Relaxed surfaces of W2Al3Si (C2221)

Miller indices refer to the conventional cell with roughly a = 4.8 Å, b = 8.3 Å, c = 8.8 Å. A slab's termination, or an adsorbate's site, needn't be the most stable one. Unless it was free, the lattice is the bulk crystal's, which may come from another functional.

A (001) slab (12 Al, 4 Si and 8 W atoms), relaxed in r2SCAN with the first 12 atoms held:
24
Lattice="4.7886 0 0 -2.3443 4.1756 0 0 0 30.14" pbc="T T F"
Al 1.82 0.418 11.762
Al -0.526 1.792 11.821
W 1.883 3.216 11.791
Si 4.088 0.41 13.987
Al 1.745 1.781 13.987
W -0.663 3.191 13.987
W 0.562 0.959 16.183
Al 2.971 2.384 16.212
Al 0.624 3.757 16.153
W 3.107 0.984 18.378
Al 0.699 2.394 18.378
Si -1.644 3.766 18.378
Al 2.574 2.466 7.225
Al 0.183 3.73 7.201
W 0.117 0.967 7.647
W 3.092 1.031 9.473
Al 0.71 2.502 9.591
Si -1.693 3.723 9.605
Al 1.915 0.394 20.571
Al -0.462 1.679 20.607
W 1.959 3.128 20.637
W -1.174 3.138 22.59
Si 3.771 0.412 22.893
Al 1.312 1.725 22.915

A (111) slab (18 Al, 6 Si and 12 W atoms), relaxed in r2SCAN with the first 16 atoms held:
36
Lattice="4.7886 0 0 2.3443 9.7251 0 0 0 25.8712" pbc="T T F"
Al 5.315 4.709 10.823
Al 4.165 9.572 10.959
Si 0.7 2.159 11.141
Al 4.09 6.977 11.235
Al 2.968 4.172 12.089
Al 6.607 8.929 12.174
W 3.107 1.56 12.4
W 1.682 6.372 12.508
W 5.35 3.554 13.321
W 4.227 8.344 13.473
Al 0.699 0.955 13.674
Si 4.088 5.773 13.767
Al 2.971 2.916 14.594
Al 6.609 7.779 14.73
Si 3.145 0.366 14.912
Al 1.745 5.184 15.006
Al 6.4 8.176 7.617
Si 3.093 3.354 7.688
Al 5.226 5.873 8.252
Al 1.881 0.968 8.351
W 5.47 3.312 8.666
W 3.993 8.109 8.831
W 2.891 5.38 9.5
W 4.273 0.331 9.606
Al 3.079 2.696 10.018
Si 6.394 7.504 10.067
Al 5.337 2.431 15.741
Al 4.227 7.188 15.889
W 3.156 9.608 16.249
W 4.138 4.622 16.392
W 2.87 1.673 17.027
W 1.817 6.436 17.208
Si 1.815 3.949 17.435
Al 5.63 8.859 17.552
Al 0.428 1.772 18.235
Al 4.202 6.651 18.39

A (130) slab (30 Al, 10 Si and 20 W atoms), relaxed in r2SCAN:
60
Lattice="8.3518 0 0 0 8.7831 0 0 0 25.6151" pbc="T T F"
Al 2.117 4.285 7.238
Al 7.605 4.228 7.28
Al 6.241 6.556 7.47
W 4.829 4.309 7.562
Si 3.505 6.434 7.691
W 0.721 6.401 7.895
Al 6.119 2.132 8.336
Al 1.947 0.008 8.42
Al 4.659 8.753 8.374
Si 0.481 2.121 8.537
W 3.307 2.333 8.566
W 7.483 8.565 8.612
W 0.801 4.494 9.687
Al 6.347 4.413 9.775
Al 3.58 4.441 9.906
W 4.989 6.662 9.985
Si 7.709 6.608 10.122
Al 2.236 6.66 10.056
Si 4.675 2.229 10.791
Al 0.531 0.022 10.864
W 7.428 2.247 10.869
Al 1.867 2.258 10.877
W 3.326 0.017 10.977
Al 6.083 0.066 10.966
Al 7.817 4.427 12.219
W 4.993 4.384 12.256
Al 2.221 4.528 12.265
Si 3.678 6.645 12.419
Al 6.391 6.609 12.383
W 0.828 6.718 12.412
Al 6.108 2.217 13.232
Si 0.469 2.253 13.196
W 3.319 2.326 13.203
Al 4.682 0.036 13.396
Al 1.926 0.136 13.35
W 7.506 8.776 13.36
W 0.821 4.409 14.638
Al 6.416 4.457 14.649
Al 2.28 6.65 14.738
W 5.071 6.638 14.746
Al 3.617 4.413 14.751
Si 7.824 6.621 14.824
Si 4.79 2.217 15.493
Al 1.911 2.269 15.559
W 7.51 2.27 15.63
Al 0.567 0.049 15.709
Al 6.152 0.021 15.84
W 3.346 0.102 15.928
W 5.016 4.173 17.003
W 0.84 6.724 17.049
Si 3.667 6.513 17.078
Al 2.2 4.399 17.195
Al 7.84 4.362 17.241
Al 6.38 6.524 17.279
W 3.426 2.01 17.72
Si 0.643 2.042 17.924
Al 6.258 2.165 18.145
W 7.67 8.701 18.053
Al 4.894 8.619 18.335
Al 2.03 8.677 18.377

A (110) slab (18 Al, 6 Si and 12 W atoms), relaxed in r2SCAN:
36
Lattice="4.7886 0 0 0 8.7831 0 0 0 27.8795" pbc="T T F"
Al 4.122 6.316 7.844
Al 1.861 0.373 7.909
W 1.695 6.63 9.015
W 4.194 8.754 9.026
Al 2.998 4.36 9.182
Si 0.707 2.168 9.38
Si 4.04 6.608 10.383
W 0.675 4.448 10.468
Al 1.75 8.777 10.453
W 3.202 2.108 10.576
Al 1.708 6.559 11.728
Al 4.215 8.771 11.747
Al 0.778 2.221 12.013
Al 3.098 4.337 11.959
W 1.818 0.025 13.138
W 4.088 6.571 13.104
Si 3.204 2.209 13.412
Al 0.721 4.422 13.374
Al 4.167 0.03 14.505
Si 1.685 6.6 14.467
W 3.071 4.417 14.741
W 0.801 2.18 14.776
Al 4.111 6.612 15.866
Al 1.791 8.729 15.92
Al 0.674 4.379 16.132
Al 3.18 2.167 16.152
W 1.687 6.499 17.303
W 4.214 0.057 17.411
Al 3.139 4.386 17.426
Si 0.849 2.216 17.496
Si 4.182 6.559 18.499
Al 1.891 8.752 18.697
W 3.194 2.238 18.864
W 0.695 4.363 18.854
Al 0.767 1.924 20.036
Al 3.028 4.764 19.97

A (131) slab (30 Al, 10 Si and 20 W atoms), relaxed in r2SCAN with the first 19 atoms held:
60
Lattice="8.3518 0 0 4.1472 9.1035 0 0 0 24.7065" pbc="T T F"
Si 3.746 6.8 10.407
Al 6.55 6.809 10.373
W 9.316 6.801 10.403
Al 3.765 4.056 12.01
Al 6.566 4.121 11.995
W 9.318 4.092 11.99
Al 4.587 8.598 12.048
W 7.386 8.619 12.083
Al 10.137 8.647 12.093
Al 1.802 1.665 12.545
Si 4.606 1.674 12.511
W 7.388 1.673 12.515
W 5.169 6.171 12.713
Si 7.95 6.17 12.717
Al 10.754 6.179 12.683
Al 7.969 3.427 14.32
Al 2.419 3.492 14.305
W 5.171 3.463 14.3
Al 8.792 7.968 14.357
Al 3.631 5.419 7.31
Al 6.363 5.453 7.299
Al 0.505 0.906 7.394
Al 6.045 0.989 7.532
Al 1.937 3.126 7.464
W 9.071 5.333 7.561
W 3.25 0.939 7.759
Si 4.744 3.065 7.795
W 7.496 3.152 7.945
Al 10.556 7.454 8.047
Si 7.774 7.479 8.085
W 5.077 7.545 8.23
Al 4.697 0.093 9.745
W 7.467 0.108 9.682
Al 2.329 4.733 9.664
W 5.09 4.751 9.669
Al 7.87 4.721 9.82
Al 1.812 0.183 9.887
W 3.265 2.262 10.005
Si 8.772 2.346 10.149
Al 6.038 2.321 10.177
Al 5.965 7.975 14.488
W 11.574 8.047 14.517
Si 0.542 1.077 14.644
W 3.231 1.024 14.785
Al 5.971 1.072 14.754
Al 6.643 5.549 14.835
Si 3.83 5.595 14.972
W 9.376 5.557 15.031
W 9.285 2.61 16.541
W 7.434 7.178 16.636
W 7.585 0.32 16.712
Al 3.777 2.606 16.815
Al 6.536 2.638 16.82
Al 10.2 7.282 16.83
Si 4.665 0.217 16.931
W 5.321 4.797 16.921
Al 4.643 7.201 17.028
Si 7.957 4.715 17.102
Al 2.54 4.752 17.144
Al 2.01 0.328 17.225

A (101) slab (30 Al, 10 Si and 20 W atoms), relaxed in r2SCAN:
60
Lattice="8.2652 0 0 0 10.0276 0 0 0 23.3875" pbc="T T F"
Al 4.446 0.092 7.305
Al 2.902 2.596 7.346
Al 7.48 5.355 7.297
Al 2.845 7.706 7.322
Al 5.797 7.656 7.29
Al 5.827 2.643 7.385
W 1.808 0.175 7.54
Si 7.546 0.34 7.463
W 1.885 5.13 7.495
Si 4.51 5.187 7.508
W 0.187 7.938 7.47
W 0.228 2.868 7.576
W 4.265 1.632 9.55
W 6.137 4.195 9.484
Al 1.446 6.689 9.509
W 4.23 6.763 9.494
Al 7.003 6.769 9.529
Si 3.257 9.184 9.543
W 6.017 9.262 9.464
Al 1.464 1.691 9.625
Al 7.031 1.662 9.611
Si 0.687 4.198 9.627
Al 3.343 4.152 9.561
Al 0.582 9.206 9.641
W 0.049 5.638 11.612
Al 5.567 5.58 11.635
Al 2.875 0.538 11.706
W 2.053 3.091 11.694
Si 4.778 3.091 11.694
Al 7.486 3.091 11.694
Al 2.875 5.643 11.681
W 1.966 8.104 11.694
Al 4.746 8.104 11.694
Si 7.458 8.104 11.694
W 0.049 0.544 11.775
Al 5.567 0.601 11.753
Al 0.582 7.003 13.747
Si 0.687 1.984 13.761
Al 3.343 2.029 13.826
Al 1.464 4.49 13.763
W 4.265 4.549 13.838
Al 7.031 4.519 13.776
Si 3.257 7.025 13.845
W 6.137 1.986 13.904
W 6.017 6.947 13.923
W 4.23 9.445 13.893
Al 7.003 9.44 13.858
Al 1.446 9.52 13.878
W 0.228 3.313 15.812
W 1.808 6.006 15.847
Si 4.51 0.994 15.879
W 1.885 1.051 15.893
Si 7.546 5.841 15.924
W 0.187 8.271 15.917
Al 5.827 3.539 16.003
Al 2.902 3.585 16.042
Al 7.48 0.826 16.091
Al 4.446 6.089 16.083
Al 2.845 8.503 16.065
Al 5.797 8.553 16.098
